Relaxed surfaces of In3O4 (Fd-3m)

Miller indices refer to the conventional cell with roughly a = 9.2 Å. A slab's termination, or an adsorbate's site, needn't be the most stable one. Unless it was free, the lattice is the bulk crystal's, which may come from another functional.

A (111) slab (24 In and 32 O atoms), relaxed in r2SCAN+rVV10:
56
Lattice="6.5302 0 0 0 11.3107 0 0 0 25.0038" pbc="T T F"
In 4.898 2.99 7.008
In 1.633 4.679 7.703
In 4.898 10.37 8.509
O 4.898 1.075 8.69
O 3.408 3.679 8.727
O 6.387 3.679 8.727
O 0.066 9.353 8.746
O 3.199 9.353 8.746
O 1.633 0.931 8.945
O 4.898 6.558 8.901
O 1.633 6.395 8.998
In 0.025 7.466 9.76
In 3.24 7.466 9.76
In 1.633 10.337 9.785
In 0.016 1.912 9.868
In 3.249 1.912 9.868
In 4.898 4.696 9.885
O 1.633 8.485 11.002
O 4.898 2.782 11.111
O 0.081 0.032 11.175
O 3.184 0.032 11.175
O 1.633 2.711 11.2
O 3.415 5.707 11.249
O 6.381 5.707 11.249
O 4.898 8.363 11.177
In 1.633 4.747 11.771
In 4.898 10.337 11.927
In 1.633 0.901 12.489
In 4.898 6.64 12.515
In 1.633 8.515 13.077
In 4.898 2.793 13.233
O 0.15 1.833 13.755
O 3.115 1.833 13.755
O 4.898 4.83 13.804
O 3.346 7.508 13.829
O 6.449 7.508 13.829
O 1.633 10.488 13.827
O 1.633 4.759 13.892
O 4.898 10.367 14.001
In 1.633 2.844 15.119
In 3.281 5.628 15.136
In 6.514 5.628 15.136
In 3.29 0.074 15.244
In 6.505 0.074 15.244
In 4.898 8.514 15.219
O 4.898 1.145 16.005
O 1.633 0.983 16.103
O 4.898 6.609 16.059
O 0.143 3.861 16.277
O 3.122 3.861 16.277
O 1.633 6.466 16.314
O 3.331 9.498 16.258
O 6.464 9.498 16.258
In 1.633 8.481 16.495
In 4.898 2.862 17.301
In 1.633 4.551 17.996

A (111) slab (12 In and 16 O atoms), relaxed in r2SCAN+rVV10 with the first 11 atoms held:
28
Lattice="6.5302 0 0 -3.2651 5.6554 0 0 0 24.3374" pbc="T T F"
O 1.633 2.828 10.983
O 3.417 0.087 11.107
O 6.379 0.087 11.107
O 4.898 2.653 11.107
In -1.633 4.713 11.835
In 4.898 0.943 12.502
In 1.633 2.828 13.168
O -0.151 1.798 13.897
O 3.417 1.798 13.897
O 1.633 4.888 13.897
O -1.633 4.713 14.02
In 1.633 2.828 6.936
In -1.633 4.713 7.696
O 1.633 1.064 8.627
O 0.105 3.709 8.627
O 3.16 3.709 8.627
O 4.898 0.943 8.811
In -0.006 1.881 9.743
In 3.272 1.881 9.743
In 1.633 4.72 9.743
In 3.268 0.002 15.264
In 6.527 0.002 15.264
In 4.898 2.824 15.264
O 4.898 0.943 16.2
O 1.633 0.861 16.303
O -0.07 3.811 16.303
O 3.335 3.811 16.303
In 1.633 2.828 16.639

A (100) slab (36 In and 48 O atoms), relaxed in r2SCAN+rVV10:
84
Lattice="9.2352 0 0 0 9.2352 0 0 0 28.1927" pbc="T T F"
In 8.081 1.154 7.057
O 2.446 0.155 8.442
O 4.48 2.154 8.442
O 7.08 4.753 8.442
O 9.082 6.791 8.442
In 4.593 0.038 8.462
In 2.333 2.271 8.462
O 0.09 2.395 8.531
O 2.059 4.366 8.539
In 9.198 4.643 8.452
In 6.963 6.901 8.452
O 4.867 7.178 8.539
O 6.837 9.149 8.531
In 5.76 3.474 9.432
In 1.166 8.07 9.432
In 2.313 4.626 10.616
In 4.613 6.918 10.616
In 6.939 0.009 10.666
In 9.223 2.3 10.666
O 2.196 2.397 10.708
O 0.087 4.507 10.703
O 6.84 7.037 10.703
O 4.73 9.147 10.708
O 9.153 0.086 10.776
O 7.009 2.222 10.776
O 4.525 4.707 10.752
O 2.402 6.837 10.752
In 3.463 1.154 11.84
In 8.081 5.772 11.836
O 2.417 4.729 12.849
O 4.51 6.815 12.849
In 0.005 0.001 12.945
O 7.04 0.111 12.884
O 9.121 2.198 12.884
In 6.921 2.308 12.945
In 4.611 4.618 12.927
In 2.315 6.926 12.927
O 6.82 4.518 13.047
O 0.107 7.026 13.047
O 4.712 2.41 13.059
O 2.214 9.134 13.059
In 1.166 3.463 14.096
In 5.76 8.081 14.096
O 6.82 2.409 15.146
O 4.712 4.516 15.133
O 2.214 7.028 15.133
O 0.107 9.135 15.146
In 6.921 4.618 15.248
In 0.005 6.926 15.248
In 2.315 0 15.266
O 4.51 0.111 15.344
O 2.417 2.198 15.344
In 4.611 2.309 15.266
O 9.121 4.728 15.309
O 7.04 6.816 15.309
In 8.081 1.154 16.357
In 3.463 5.772 16.353
O 2.402 0.089 17.44
O 4.525 2.22 17.44
O 7.009 4.704 17.417
O 9.153 6.84 17.417
O 0.087 2.42 17.49
O 2.196 4.53 17.485
In 9.223 4.626 17.527
In 6.939 6.918 17.527
O 4.73 7.014 17.485
O 6.84 9.124 17.49
In 4.613 0.008 17.577
In 2.313 2.301 17.577
In 5.76 3.452 18.76
In 1.166 8.092 18.76
In 6.963 0.025 19.741
In 9.198 2.284 19.741
O 2.059 2.56 19.653
O 0.09 4.532 19.661
In 2.333 4.655 19.731
In 4.593 6.889 19.731
O 6.837 7.012 19.661
O 4.867 8.984 19.653
O 9.082 0.135 19.751
O 7.08 2.174 19.751
O 4.48 4.773 19.751
O 2.446 6.771 19.751
In 8.081 5.772 21.135

A (310) slab (48 In and 64 O atoms), relaxed in r2SCAN+rVV10 with the first 40 atoms held:
112
Lattice="9.2352 0 0 0 14.6021 0 0 0 26.0217" pbc="T T F"
O 2.416 2.785 10.888
O 2.202 10.086 10.888
O 4.725 5.043 11.415
O 9.128 12.344 11.415
In 8.081 1.46 11.551
In 6.926 5.111 11.551
In 5.772 8.761 11.551
In 6.926 12.412 11.551
O 9.128 5.178 11.686
O 4.725 12.48 11.686
O 2.416 0.135 12.213
O 2.202 7.437 12.213
In 4.618 0 12.281
O 7.033 7.166 12.348
In 0 7.301 12.281
O 6.819 14.467 12.348
O 4.51 2.123 12.875
O 0.107 9.424 12.875
In 2.309 2.19 13.011
In 3.463 5.841 13.011
In 2.309 9.491 13.011
In 1.154 13.142 13.011
O 0.107 2.258 13.146
O 4.51 9.559 13.146
In 0 4.381 13.741
O 7.033 4.516 13.673
In 4.618 11.682 13.741
O 6.819 11.817 13.673
O 2.202 4.245 13.809
O 2.416 11.546 13.809
O 9.128 6.503 14.336
O 4.725 13.804 14.336
In 5.772 2.92 14.471
In 6.926 6.571 14.471
In 8.081 10.221 14.471
In 6.926 13.872 14.471
O 4.725 6.639 14.607
O 9.128 13.94 14.607
O 2.202 1.596 15.133
O 2.416 8.897 15.133
In 3.789 2.454 7.022
In 0.828 9.755 7.022
In 7.233 7.016 7.516
In 6.619 14.317 7.516
O 5.033 6.854 7.562
O 8.82 14.155 7.562
O 7.231 1.837 7.767
O 6.621 9.138 7.767
In 0.06 1.524 8.093
In 4.558 8.825 8.093
O 2.132 1.592 8.164
O 2.485 8.893 8.164
In 6.986 3.62 8.722
In 6.867 10.921 8.722
O 4.786 3.661 8.812
O 9.067 10.962 8.812
O 9.094 3.504 8.907
O 4.759 10.805 8.907
In 4.577 5.789 9.271
In 0.041 13.09 9.271
O 6.78 5.583 9.501
O 7.073 12.884 9.501
O 2.477 5.867 9.629
O 2.141 13.168 9.629
In 2.393 0.642 9.996
In 2.225 7.943 9.996
In 1.205 4.366 10.119
In 3.413 11.667 10.119
O 0.137 0.626 10.191
O 4.481 7.927 10.191
O 4.474 0.811 10.356
O 0.144 8.112 10.356
In 4.602 2.879 10.769
In 0.015 10.18 10.769
O 6.819 2.985 10.942
O 7.034 10.286 10.942
O 7.019 1.378 15.048
O 6.834 8.679 15.048
In 0.014 1.484 15.239
In 4.604 8.785 15.239
O 0.09 3.599 15.726
O 4.527 10.9 15.726
O 4.512 3.828 15.815
O 0.105 11.129 15.815
In 3.447 0.036 15.926
In 1.17 7.337 15.926
In 2.275 3.708 15.953
In 2.343 11.009 15.953
O 2.409 5.814 16.521
O 2.208 13.115 16.521
O 6.88 6.018 16.552
O 6.973 13.319 16.552
In 4.627 5.928 16.755
In 9.226 13.229 16.755
O 8.948 0.68 17.138
O 4.905 7.982 17.138
In 6.866 0.825 17.239
O 4.764 0.939 17.197
In 6.987 8.126 17.239
O 9.088 8.24 17.197
In 8.173 4.412 17.611
In 5.679 11.713 17.611
O 6.725 2.817 17.861
O 2.536 3.05 17.892
In 4.635 2.987 17.897
O 7.128 10.118 17.861
In 9.218 10.288 17.897
O 2.082 10.351 17.892
O 4.406 4.971 18.579
O 0.212 12.272 18.579
In 2.21 4.969 18.935
In 2.407 12.27 18.935

A (311) slab (48 In and 64 O atoms), relaxed in r2SCAN+rVV10:
112
Lattice="11.3107 0 0 3.7702 12.5045 0 0 0 25.478" pbc="T T F"
In 6.459 6.584 7.263
In 10.062 2.019 7.888
In 12.028 8.368 7.914
O 0.879 1.431 8.034
O 1.959 4.546 8.174
O 7.412 4.829 8.19
O 8.224 7.528 8.188
O 2.837 7.673 8.169
O 3.81 10.764 8.204
In 2.526 2.592 8.637
In 3.581 5.799 8.654
In 4.479 8.828 8.678
In 5.379 12.066 8.655
In 9.201 5.764 8.79
O 6.079 1.265 8.871
O 9.075 11.214 8.872
In 11.007 12.022 8.86
In 6.525 3.204 9.063
In 8.355 9.362 9.09
O 4.454 3.844 9.226
O 5.373 6.913 9.32
O 6.283 9.975 9.251
O 3.122 0.764 9.447
O 10.243 3.975 9.427
O 11.051 6.712 9.442
O 9.149 0.415 9.476
O 12.079 10.189 9.493
In 12.128 4.911 9.932
In 13.967 11.098 9.966
In 4.792 0.267 10.525
O 1.808 3.081 10.701
O 2.717 5.844 10.703
O 3.739 9.257 10.721
O 4.515 12.069 10.713
O 7.66 2.858 10.898
O 8.549 5.951 10.894
O 9.487 9.028 10.924
In 6.53 6.563 11.035
O 10.521 12.178 11.066
In 3.736 3.967 11.28
In 5.61 10.267 11.311
In 9.434 3.974 11.414
In 10.351 7.119 11.435
In 8.472 0.845 11.486
In 11.276 10.252 11.507
In 0.922 1.43 11.65
In 2.765 7.687 11.723
O 4.725 2.15 11.953
O 5.569 4.97 12.05
O 11.199 5.167 11.985
O 7.439 11.233 11.975
O 13.115 11.376 12.029
O 10.225 2.035 12.091
O 12.079 8.294 12.125
O 6.583 8.413 12.071
In 6.591 3.051 12.725
In 8.49 9.453 12.753
O 1.966 1.129 13.449
O 8.498 4.091 13.407
O 3.002 4.211 13.353
O 9.512 7.534 13.428
O 4.856 10.469 13.387
O 7.642 1.272 13.503
O 3.882 7.337 13.493
O 10.356 10.354 13.525
In 12.316 4.817 13.755
In 14.159 11.075 13.828
In 3.805 2.253 13.971
In 4.73 5.385 14.043
In 6.609 11.66 13.992
In 5.647 8.53 14.064
In 9.471 2.238 14.167
In 11.345 8.538 14.198
O 4.56 0.326 14.412
In 8.55 5.942 14.443
O 5.594 3.476 14.554
O 6.532 6.553 14.584
O 7.421 9.647 14.58
O 10.566 0.435 14.765
O 11.342 3.247 14.757
O 12.364 6.66 14.775
O 13.273 9.424 14.777
In 10.289 12.238 14.953
In 1.114 1.407 15.512
In 2.953 7.594 15.546
O 3.002 2.315 15.985
O 4.029 5.793 16.036
O 11.959 11.741 16.031
O 5.932 12.089 16.002
O 4.838 8.529 16.051
O 8.798 2.529 16.227
O 9.708 5.591 16.158
O 10.627 8.66 16.252
In 6.726 3.142 16.388
In 8.556 9.3 16.415
In 4.074 0.482 16.619
O 6.006 1.29 16.606
O 9.002 11.239 16.607
In 5.88 6.74 16.688
In 9.702 0.439 16.823
In 10.602 3.676 16.8
In 11.5 6.706 16.824
In 12.555 9.913 16.841
O 11.271 1.74 17.274
O 12.244 4.832 17.309
O 6.857 4.976 17.291
O 7.669 7.675 17.289
O 13.122 7.959 17.305
O 14.202 11.073 17.444
In 3.053 4.137 17.564
In 5.019 10.485 17.59
In 8.622 5.921 18.215
